Relaxed structures: Fm-3m TiN(100) on P63cm YInO3(10-10)

8 cells of TiN(100) on 1 of YInO3(10-10), with [011] along [1-210]; the film is strained by +4.8% and +2.4% in the plane and −1.3% along its normal. The learned potential PET-MAD placed the film on the substrate, for up to three pairs of terminations. DFT then relaxed up to 6 Å on each side of the interface, with the rest of the substrate held and the rest of the film rigid, and the same atoms of each slab alone.

The interface (24 In, 48 N, 72 O, 48 Ti and 24 Y atoms), relaxed in r2SCAN+rVV10:
216
Lattice="6.2753 0 0 0 12.2627 0 0 0 46.08" pbc="T T F"
O 1.78 0.902 6.608
O 4.501 7.035 6.606
O 6.059 3.372 6.662
O 0.222 9.507 6.662
In 1.829 2.915 6.817
O 2.108 4.929 6.833
In 4.45 9.046 6.815
O 4.168 11.06 6.831
Y 6.204 5.663 6.905
Y 0.073 11.796 6.905
Y 3.153 0.065 8.447
Y 3.123 6.197 8.447
O 5.403 0.773 8.492
O 3.108 2.478 8.519
In 5.172 2.873 8.471
O 0.874 6.904 8.49
O 3.17 8.61 8.516
In 1.104 9.005 8.47
O 5.02 5.004 8.596
O 1.257 11.135 8.596
O 2.168 4.977 10.164
O 4.108 11.108 10.164
In 2.075 2.879 10.335
O 6.245 3.198 10.299
In 4.2 9.011 10.333
O 0.031 9.33 10.299
Y 6.27 5.757 10.369
Y 0.006 11.888 10.369
O 2.009 0.809 10.497
O 4.267 6.94 10.496
O 5.138 0.8 11.977
O 1.138 6.931 11.977
In 5.229 2.879 12.136
O 3.138 3.226 12.136
Y 3.138 5.758 12.136
In 1.046 9.011 12.136
O 3.138 9.357 12.136
Y 3.138 11.889 12.136
O 5.316 4.981 12.287
O 0.959 11.112 12.287
Y 0 0.061 13.948
O 2.275 0.8 13.948
O 0 2.484 13.948
In 2.092 2.879 13.948
O 1.918 4.981 13.948
Y 0 6.193 13.948
O 4 6.931 13.948
O 0 8.615 13.948
In 4.183 9.011 13.948
O 4.357 11.112 13.948
O 5.316 4.981 15.609
O 0.959 11.112 15.609
In 5.229 2.879 15.759
O 3.138 3.226 15.759
Y 3.138 5.758 15.759
In 1.046 9.011 15.759
O 3.138 9.357 15.759
Y 3.138 11.889 15.759
O 5.138 0.8 15.918
O 1.138 6.931 15.918
O 2 0.8 17.412
O 4.275 6.931 17.412
In 2.092 2.879 17.571
O 0 3.226 17.571
Y 0 5.758 17.571
In 4.184 9.011 17.571
O 0 9.357 17.571
Y 0 11.889 17.571
O 2.179 4.981 17.721
O 4.097 11.112 17.721
Y 3.138 0.061 19.382
O 5.413 0.8 19.382
O 3.138 2.484 19.382
In 5.23 2.879 19.382
O 5.056 4.981 19.382
Y 3.138 6.193 19.382
O 0.862 6.931 19.382
O 3.138 8.615 19.382
In 1.046 9.011 19.382
O 1.22 11.112 19.382
O 2.179 4.981 21.043
O 4.097 11.112 21.043
In 2.092 2.879 21.194
O 0 3.226 21.194
Y 0 5.758 21.194
In 4.184 9.011 21.194
O 0 9.357 21.194
Y 0 11.889 21.194
O 2 0.8 21.353
O 4.275 6.931 21.353
O 5.159 0.815 22.834
O 1.115 6.946 22.832
In 5.217 2.88 23.014
O 3.118 3.219 23.013
Y 3.118 5.766 22.958
In 1.058 9.01 23.012
O 3.156 9.353 23.012
Y 3.154 11.898 22.958
O 5.306 4.975 23.187
O 0.965 11.106 23.188
O 1.831 5.024 24.718
O 4.435 11.157 24.719
O 2.254 0.783 24.802
In 2.028 2.885 24.808
O 4.01 6.919 24.803
In 4.246 9.019 24.808
Y 0.025 0.044 24.855
O 6.216 2.441 24.878
Y 6.241 6.178 24.858
O 0.057 8.576 24.874
Y 3.122 5.663 26.43
Y 3.138 11.796 26.431
O 3.034 3.411 26.502
O 3.246 9.542 26.509
In 5.099 2.932 26.621
O 5.279 5.001 26.562
In 1.18 9.06 26.617
O 0.98 11.128 26.572
O 4.835 0.901 26.944
O 1.408 7.026 26.939
N 0.006 2.708 28.917
N 3.161 5.72 28.945
N 6.205 8.836 28.923
N 3.056 11.853 28.944
Ti 4.703 0.995 28.996
Ti 1.515 7.127 28.995
N 3.041 2.626 29.122
Ti 4.793 4.358 29.147
N 6.272 5.743 29.117
N 3.168 8.753 29.121
Ti 1.414 10.495 29.14
N 6.217 11.875 29.116
Ti 1.511 1.203 29.188
Ti 1.58 4.122 29.162
Ti 4.708 7.329 29.191
Ti 4.628 10.244 29.157
N 1.531 1.145 31.123
N 4.672 1.13 31.089
Ti 3.186 2.65 31.132
Ti 6.188 2.66 31.128
N 1.553 4.18 31.111
N 4.692 4.229 31.116
Ti 3.08 5.747 31.124
N 1.54 7.262 31.089
N 4.681 7.276 31.124
Ti 0.025 8.792 31.126
Ti 3.024 8.783 31.131
N 4.658 10.31 31.109
N 1.519 10.361 31.113
Ti 3.131 11.88 31.122
Ti 0.031 5.753 31.171
Ti 6.181 11.88 31.169
Ti 1.536 1.138 33.188
Ti 4.672 1.136 33.196
N 3.104 2.669 33.22
N 6.251 2.67 33.214
Ti 1.554 4.223 33.189
Ti 4.685 4.185 33.185
N 3.116 5.737 33.22
N 6.247 5.739 33.236
Ti 1.54 7.269 33.196
Ti 4.677 7.268 33.189
N 3.106 8.801 33.22
N 6.235 8.802 33.213
Ti 1.524 10.317 33.184
Ti 4.655 10.353 33.188
N 3.095 11.868 33.219
N 6.239 11.87 33.235
N 1.539 1.138 35.278
N 4.676 1.138 35.278
Ti 3.103 2.671 35.299
Ti 6.241 2.671 35.299
N 1.539 4.204 35.278
N 4.676 4.204 35.278
Ti 3.103 5.737 35.299
Ti 6.241 5.737 35.299
N 1.539 7.269 35.278
N 4.676 7.269 35.278
Ti 3.103 8.803 35.299
Ti 6.241 8.803 35.299
N 1.539 10.335 35.278
N 4.676 10.335 35.278
Ti 3.103 11.868 35.299
Ti 6.241 11.868 35.299
Ti 1.537 1.137 37.36
Ti 4.675 1.137 37.36
N 3.108 2.67 37.38
N 6.245 2.67 37.38
Ti 1.537 4.203 37.36
Ti 4.675 4.203 37.36
N 3.108 5.736 37.38
N 6.245 5.736 37.38
Ti 1.537 7.268 37.36
Ti 4.675 7.268 37.36
N 3.108 8.802 37.38
N 6.245 8.802 37.38
Ti 1.537 10.334 37.36
Ti 4.675 10.334 37.36
N 3.108 11.867 37.38
N 6.245 11.867 37.38
Ti 3.108 2.669 39.327
Ti 6.245 2.669 39.327
Ti 3.108 5.735 39.327
Ti 6.245 5.735 39.327
Ti 3.108 8.801 39.327
Ti 6.245 8.801 39.327
Ti 3.108 11.866 39.327
Ti 6.245 11.866 39.327
N 1.542 1.138 39.476
N 4.679 1.138 39.476
N 1.542 4.204 39.476
N 4.679 4.204 39.476
N 1.542 7.27 39.476
N 4.679 7.27 39.476
N 1.542 10.335 39.476
N 4.679 10.335 39.476

The strained slab of Fm-3m TiN(100) alone (48 N and 48 Ti atoms), relaxed in r2SCAN+rVV10:
96
Lattice="6.2753 0 0 0 12.2627 0 0 0 24" pbc="T T F"
N 3.095 2.699 6.769
N 6.232 2.699 6.769
N 3.095 5.765 6.769
N 6.232 5.765 6.769
N 3.095 8.83 6.769
N 6.232 8.83 6.769
N 3.095 11.896 6.769
N 6.232 11.896 6.769
Ti 1.525 1.166 6.913
Ti 4.663 1.166 6.913
Ti 1.525 4.231 6.913
Ti 4.663 4.231 6.913
Ti 1.525 7.297 6.913
Ti 4.663 7.297 6.913
Ti 1.525 10.363 6.913
Ti 4.663 10.363 6.913
N 1.525 1.166 8.862
N 4.663 1.166 8.862
Ti 3.094 2.699 8.893
Ti 6.232 2.699 8.893
N 1.525 4.232 8.862
N 4.663 4.232 8.862
Ti 3.094 5.765 8.893
Ti 6.232 5.765 8.893
N 1.525 7.297 8.862
N 4.663 7.297 8.862
Ti 3.094 8.83 8.893
Ti 6.232 8.83 8.893
N 1.525 10.363 8.862
N 4.663 10.363 8.862
Ti 3.094 11.896 8.893
Ti 6.232 11.896 8.893
Ti 1.525 1.166 10.943
Ti 4.663 1.166 10.943
Ti 1.525 4.232 10.943
Ti 4.663 4.232 10.943
Ti 1.525 7.298 10.943
Ti 4.663 7.298 10.943
Ti 1.525 10.363 10.943
Ti 4.663 10.363 10.943
N 3.094 2.699 10.979
N 6.232 2.699 10.979
N 3.094 5.765 10.979
N 6.232 5.765 10.979
N 3.094 8.831 10.979
N 6.232 8.831 10.979
N 3.094 11.896 10.979
N 6.232 11.896 10.979
N 1.527 1.166 13.03
N 4.665 1.166 13.03
N 1.527 4.232 13.03
N 4.665 4.232 13.03
N 1.527 7.298 13.03
N 4.665 7.298 13.03
N 1.527 10.363 13.03
N 4.665 10.363 13.03
Ti 3.092 2.7 13.051
Ti 6.23 2.7 13.051
Ti 3.092 5.765 13.051
Ti 6.23 5.765 13.051
Ti 3.092 8.831 13.051
Ti 6.23 8.831 13.051
Ti 3.092 11.897 13.051
Ti 6.23 11.897 13.051
Ti 1.526 1.165 15.112
Ti 4.664 1.165 15.112
N 3.096 2.699 15.132
N 6.234 2.699 15.132
Ti 1.526 4.231 15.112
Ti 4.664 4.231 15.112
N 3.096 5.764 15.132
N 6.234 5.764 15.132
Ti 1.526 7.297 15.112
Ti 4.664 7.297 15.112
N 3.096 8.83 15.132
N 6.234 8.83 15.132
Ti 1.526 10.362 15.112
Ti 4.664 10.362 15.112
N 3.096 11.896 15.132
N 6.234 11.896 15.132
Ti 3.096 2.698 17.079
Ti 6.234 2.698 17.079
Ti 3.096 5.763 17.079
Ti 6.234 5.763 17.079
Ti 3.096 8.829 17.079
Ti 6.234 8.829 17.079
Ti 3.096 11.895 17.079
Ti 6.234 11.895 17.079
N 1.53 1.167 17.228
N 4.668 1.167 17.228
N 1.53 4.232 17.228
N 4.668 4.232 17.228
N 1.53 7.298 17.228
N 4.668 7.298 17.228
N 1.53 10.364 17.228
N 4.668 10.364 17.228

The interface (24 In, 48 N, 72 O, 48 Ti and 24 Y atoms), relaxed in r2SCAN+rVV10:
216
Lattice="6.2753 0 0 0 12.2627 0 0 0 46.08" pbc="T T F"
O 1.762 4.937 6.637
O 4.513 11.066 6.636
O 6.052 2.427 6.657
O 0.228 8.56 6.654
O 2.142 0.913 6.798
In 1.819 2.919 6.804
O 4.137 7.045 6.797
In 4.459 9.051 6.803
Y 6.236 0.172 6.906
Y 0.041 6.306 6.908
O 5.317 5.012 8.356
Y 3.147 5.759 8.431
O 0.959 11.144 8.356
Y 3.128 11.89 8.433
In 5.152 2.899 8.462
O 3.095 3.286 8.504
In 1.123 9.031 8.461
O 3.182 9.418 8.504
O 5.113 0.788 8.702
O 1.164 6.92 8.703
O 4.271 6.937 10.149
O 2.005 0.805 10.15
In 2.071 2.882 10.321
O 6.238 3.218 10.282
In 4.205 9.013 10.32
O 0.038 9.351 10.282
Y 6.274 5.733 10.351
Y 0.001 11.864 10.351
O 2.175 4.975 10.47
O 4.102 11.105 10.471
Y 3.138 0.061 12.124
O 5.413 0.8 12.124
O 3.138 2.484 12.124
In 5.23 2.879 12.124
O 5.056 4.981 12.124
Y 3.138 6.193 12.124
O 0.862 6.931 12.124
O 3.138 8.615 12.124
In 1.046 9.011 12.124
O 1.22 11.112 12.124
O 2.179 4.981 13.785
O 4.097 11.112 13.785
In 2.092 2.879 13.935
O 0 3.226 13.935
Y 0 5.758 13.935
In 4.184 9.011 13.935
O 0 9.357 13.935
Y 0 11.889 13.935
O 2 0.8 14.094
O 4.275 6.931 14.094
O 5.138 0.8 15.588
O 1.138 6.931 15.588
In 5.229 2.879 15.747
O 3.138 3.226 15.747
Y 3.138 5.758 15.747
In 1.046 9.011 15.747
O 3.138 9.357 15.747
Y 3.138 11.889 15.747
O 5.316 4.981 15.897
O 0.959 11.112 15.897
Y 0 0.061 17.558
O 2.275 0.8 17.558
O 0 2.484 17.558
In 2.092 2.879 17.558
O 1.918 4.981 17.558
Y 0 6.193 17.558
O 4 6.931 17.558
O 0 8.615 17.558
In 4.183 9.011 17.558
O 4.357 11.112 17.558
O 5.316 4.981 19.219
O 0.959 11.112 19.219
In 5.229 2.879 19.37
O 3.138 3.226 19.37
Y 3.138 5.758 19.37
In 1.046 9.011 19.37
O 3.138 9.357 19.37
Y 3.138 11.889 19.37
O 5.138 0.8 19.529
O 1.138 6.931 19.529
O 2 0.8 21.023
O 4.275 6.931 21.023
In 2.092 2.879 21.181
O 0 3.226 21.181
Y 0 5.758 21.181
In 4.184 9.011 21.181
O 0 9.357 21.181
Y 0 11.889 21.181
O 2.179 4.981 21.332
O 4.097 11.112 21.332
Y 3.154 0.071 22.95
O 5.444 0.809 23.017
O 3.113 2.472 23.005
In 5.21 2.876 22.983
O 5.057 4.977 23.038
Y 3.12 6.202 22.951
O 0.831 6.94 23.016
O 3.162 8.604 23.006
In 1.066 9.008 22.982
O 1.218 11.108 23.037
O 2.06 5.014 24.551
O 4.213 11.145 24.551
In 1.996 2.855 24.777
O 6.189 3.156 24.847
In 4.28 8.987 24.778
O 0.087 9.288 24.846
Y 6.236 5.717 24.856
Y 0.037 11.847 24.855
O 1.988 0.746 24.97
O 4.285 6.878 24.971
Y 3.145 5.625 26.417
Y 3.127 11.758 26.418
O 2.977 3.365 26.477
O 3.302 9.498 26.481
In 5.028 2.802 26.586
In 1.252 8.933 26.585
O 4.935 0.773 26.765
O 5.213 4.86 26.842
O 1.335 6.904 26.763
O 1.059 10.989 26.843
N 0.035 2.698 28.88
N 3.177 5.729 28.903
N 6.226 8.828 28.882
N 3.086 11.861 28.903
Ti 4.723 1.004 29.003
Ti 4.876 4.41 29.016
Ti 1.539 7.137 29.003
Ti 1.385 10.541 29.014
Ti 1.531 1.209 29.14
N 3.067 2.605 29.065
Ti 1.622 4.104 29.111
N 0.053 5.765 29.087
Ti 4.732 7.338 29.14
N 3.192 8.736 29.064
Ti 4.638 10.232 29.109
N 6.209 11.896 29.086
N 4.69 1.125 31.048
N 4.728 4.233 31.047
N 1.571 7.256 31.048
N 1.533 10.365 31.047
N 1.551 1.153 31.073
Ti 3.222 2.678 31.077
Ti 6.212 2.683 31.074
N 1.59 4.183 31.062
Ti 0.042 5.733 31.128
Ti 3.149 5.727 31.069
N 4.711 7.284 31.074
Ti 0.05 8.815 31.074
Ti 3.04 8.81 31.076
N 4.671 10.314 31.061
Ti 3.113 11.859 31.069
Ti 6.219 11.863 31.127
Ti 1.563 1.131 33.14
Ti 4.698 1.149 33.139
Ti 1.585 4.216 33.135
Ti 4.715 4.199 33.136
Ti 1.565 7.281 33.139
Ti 4.699 7.262 33.14
Ti 1.546 10.33 33.136
Ti 4.675 10.346 33.135
N 0.003 2.673 33.163
N 3.132 2.669 33.166
N 0.001 5.742 33.189
N 3.14 5.739 33.169
N 3.13 8.8 33.166
N 6.259 8.804 33.163
N 3.121 11.87 33.169
N 6.261 11.873 33.189
N 1.564 1.14 35.227
N 4.702 1.14 35.227
Ti 3.129 2.673 35.248
Ti 6.266 2.673 35.248
N 1.564 4.206 35.227
N 4.702 4.206 35.227
Ti 3.129 5.739 35.248
Ti 6.266 5.739 35.248
N 1.564 7.271 35.227
N 4.702 7.271 35.227
Ti 3.129 8.805 35.248
Ti 6.266 8.805 35.248
N 1.564 10.337 35.227
N 4.702 10.337 35.227
Ti 3.129 11.87 35.248
Ti 6.266 11.87 35.248
Ti 1.563 1.139 37.309
Ti 4.7 1.139 37.309
N 3.133 2.672 37.329
N 6.271 2.672 37.329
Ti 1.563 4.205 37.309
Ti 4.7 4.205 37.309
N 3.133 5.738 37.329
N 6.271 5.738 37.329
Ti 1.563 7.27 37.309
Ti 4.7 7.27 37.309
N 3.133 8.804 37.329
N 6.271 8.804 37.329
Ti 1.563 10.336 37.309
Ti 4.7 10.336 37.309
N 3.133 11.869 37.329
N 6.271 11.869 37.329
Ti 3.133 2.671 39.276
Ti 6.271 2.671 39.276
Ti 3.133 5.737 39.276
Ti 6.271 5.737 39.276
Ti 3.133 8.803 39.276
Ti 6.271 8.803 39.276
Ti 3.133 11.868 39.276
Ti 6.271 11.868 39.276
N 1.567 1.14 39.426
N 4.705 1.14 39.426
N 1.567 4.206 39.426
N 4.705 4.206 39.426
N 1.567 7.272 39.426
N 4.705 7.272 39.426
N 1.567 10.338 39.426
N 4.705 10.338 39.426

The interface (24 In, 48 N, 72 O, 48 Ti and 24 Y atoms), relaxed in r2SCAN+rVV10:
216
Lattice="6.2753 0 0 0 12.2627 0 0 0 46.08" pbc="T T F"
O 5.228 4.878 6.625
O 1.048 11.01 6.624
O 2.921 3.334 6.697
O 3.358 9.468 6.694
In 4.972 2.863 6.843
In 1.307 8.996 6.843
O 4.954 0.848 6.885
Y 3.131 5.629 6.939
O 1.327 6.981 6.883
Y 3.145 11.763 6.939
O 2.01 0.744 8.38
O 4.266 6.876 8.377
In 2.024 2.843 8.498
Y 6.27 5.746 8.486
In 4.252 8.974 8.495
Y 0.005 11.876 8.486
O 6.24 3.187 8.559
O 0.037 9.319 8.559
O 2.148 4.976 8.76
O 4.128 11.107 8.76
O 3.102 2.491 10.327
O 5.061 4.984 10.34
O 3.176 8.622 10.325
O 1.215 11.115 10.342
Y 3.141 0.08 10.392
O 5.41 0.811 10.362
In 5.206 2.884 10.37
Y 3.135 6.211 10.392
O 0.866 6.943 10.361
In 1.071 9.016 10.37
O 2.179 4.981 12.015
O 4.097 11.112 12.015
In 2.092 2.879 12.166
O 0 3.226 12.166
Y 0 5.758 12.166
In 4.184 9.011 12.166
O 0 9.357 12.166
Y 0 11.889 12.166
O 2 0.8 12.325
O 4.275 6.931 12.325
O 5.138 0.8 13.819
O 1.138 6.931 13.819
In 5.229 2.879 13.977
O 3.138 3.226 13.977
Y 3.138 5.758 13.977
In 1.046 9.011 13.977
O 3.138 9.357 13.977
Y 3.138 11.889 13.977
O 5.316 4.981 14.128
O 0.959 11.112 14.128
Y 0 0.061 15.789
O 2.275 0.8 15.789
O 0 2.484 15.789
In 2.092 2.879 15.789
O 1.918 4.981 15.789
Y 0 6.193 15.789
O 4 6.931 15.789
O 0 8.615 15.789
In 4.183 9.011 15.789
O 4.357 11.112 15.789
O 5.316 4.981 17.45
O 0.959 11.112 17.45
In 5.229 2.879 17.601
O 3.138 3.226 17.601
Y 3.138 5.758 17.601
In 1.046 9.011 17.601
O 3.138 9.357 17.601
Y 3.138 11.889 17.601
O 5.138 0.8 17.759
O 1.138 6.931 17.759
O 2 0.8 19.253
O 4.275 6.931 19.253
In 2.092 2.879 19.412
O 0 3.226 19.412
Y 0 5.758 19.412
In 4.184 9.011 19.412
O 0 9.357 19.412
Y 0 11.889 19.412
O 2.179 4.981 19.563
O 4.097 11.112 19.563
Y 3.138 0.061 21.224
O 5.413 0.8 21.224
O 3.138 2.484 21.224
In 5.23 2.879 21.224
O 5.056 4.981 21.224
Y 3.138 6.193 21.224
O 0.862 6.931 21.224
O 3.138 8.615 21.224
In 1.046 9.011 21.224
O 1.22 11.112 21.224
O 2.19 4.971 22.867
O 4.086 11.107 22.883
In 2.068 2.888 23.032
Y 0.021 5.734 22.989
In 4.198 9.015 23.046
O 0.021 9.368 23.043
Y 6.268 11.875 22.987
O 6.238 3.212 23.06
O 2.018 0.812 23.228
O 4.284 6.938 23.22
O 5.08 0.772 24.614
O 1.243 6.912 24.608
In 5.103 2.88 24.848
In 1.14 9.035 24.818
O 3.03 3.329 24.898
Y 3.187 5.782 24.894
O 3.215 9.486 24.902
Y 3.135 11.933 24.885
O 5.346 4.985 24.984
O 0.995 11.154 24.96
Y 0.028 6.341 26.436
Y 0.045 0.175 26.451
O 4.147 7.01 26.539
O 0.131 8.558 26.519
O 2.18 0.931 26.643
O 6.012 2.387 26.628
In 1.817 2.967 26.613
In 4.339 9.065 26.638
O 1.805 5.005 26.9
O 4.621 11.101 26.918
N 0.246 0.158 28.939
N 3.406 3.208 28.944
N 0.145 6.314 28.95
N 3.307 9.318 28.914
Ti 1.791 4.869 29
Ti 4.844 11.011 29.008
N 3.369 0.138 29.101
Ti 1.933 1.511 29.094
Ti 5.016 1.846 29.094
N 0.194 3.295 29.096
N 3.325 6.283 29.117
N 0.263 9.383 29.117
Ti 4.859 4.743 29.192
Ti 4.832 7.708 29.169
Ti 1.749 7.867 29.161
Ti 1.772 10.801 29.177
Ti 0.183 0.159 31.099
Ti 3.426 0.183 31.149
N 1.806 1.664 31.092
N 4.95 1.729 31.079
Ti 0.298 3.229 31.116
Ti 3.309 3.214 31.107
N 1.785 4.762 31.085
N 4.915 4.76 31.12
Ti 0.242 6.29 31.122
N 1.768 7.845 31.108
N 4.905 7.802 31.122
Ti 0.133 9.376 31.132
Ti 3.396 9.359 31.124
N 1.78 10.881 31.112
N 4.917 10.901 31.083
Ti 3.29 6.28 31.167
N 0.228 0.165 33.204
N 3.357 0.161 33.22
Ti 1.812 1.712 33.17
Ti 4.953 1.69 33.172
N 0.221 3.228 33.21
N 3.367 3.228 33.203
Ti 1.775 4.752 33.187
Ti 4.917 4.762 33.184
N 0.209 6.293 33.214
N 3.351 6.29 33.23
Ti 1.781 7.807 33.182
Ti 4.918 7.853 33.181
N 0.217 9.362 33.214
N 3.346 9.364 33.208
Ti 1.773 10.882 33.18
Ti 4.915 10.898 33.183
Ti 0.216 0.163 35.29
Ti 3.354 0.163 35.29
N 1.789 1.696 35.269
N 4.927 1.696 35.269
Ti 0.216 3.229 35.29
Ti 3.354 3.229 35.29
N 1.789 4.761 35.269
N 4.927 4.761 35.269
Ti 0.216 6.295 35.29
Ti 3.354 6.295 35.29
N 1.789 7.827 35.269
N 4.927 7.827 35.269
Ti 0.216 9.36 35.29
Ti 3.354 9.36 35.29
N 1.789 10.893 35.269
N 4.927 10.893 35.269
N 0.221 0.162 37.371
N 3.358 0.162 37.371
Ti 1.788 1.695 37.351
Ti 4.926 1.695 37.351
N 0.221 3.228 37.371
N 3.358 3.228 37.371
Ti 1.788 4.76 37.351
Ti 4.926 4.76 37.351
N 0.221 6.294 37.371
N 3.358 6.294 37.371
Ti 1.788 7.826 37.351
Ti 4.926 7.826 37.351
N 0.221 9.36 37.371
N 3.358 9.36 37.371
Ti 1.788 10.892 37.351
Ti 4.926 10.892 37.351
Ti 0.221 0.161 39.318
Ti 3.358 0.161 39.318
Ti 0.221 3.227 39.318
Ti 3.358 3.227 39.318
Ti 0.221 6.293 39.318
Ti 3.358 6.293 39.318
Ti 0.221 9.358 39.318
Ti 3.358 9.358 39.318
N 1.792 1.696 39.467
N 4.93 1.696 39.467
N 1.792 4.762 39.467
N 4.93 4.762 39.467
N 1.792 7.827 39.467
N 4.93 7.827 39.467
N 1.792 10.893 39.467
N 4.93 10.893 39.467
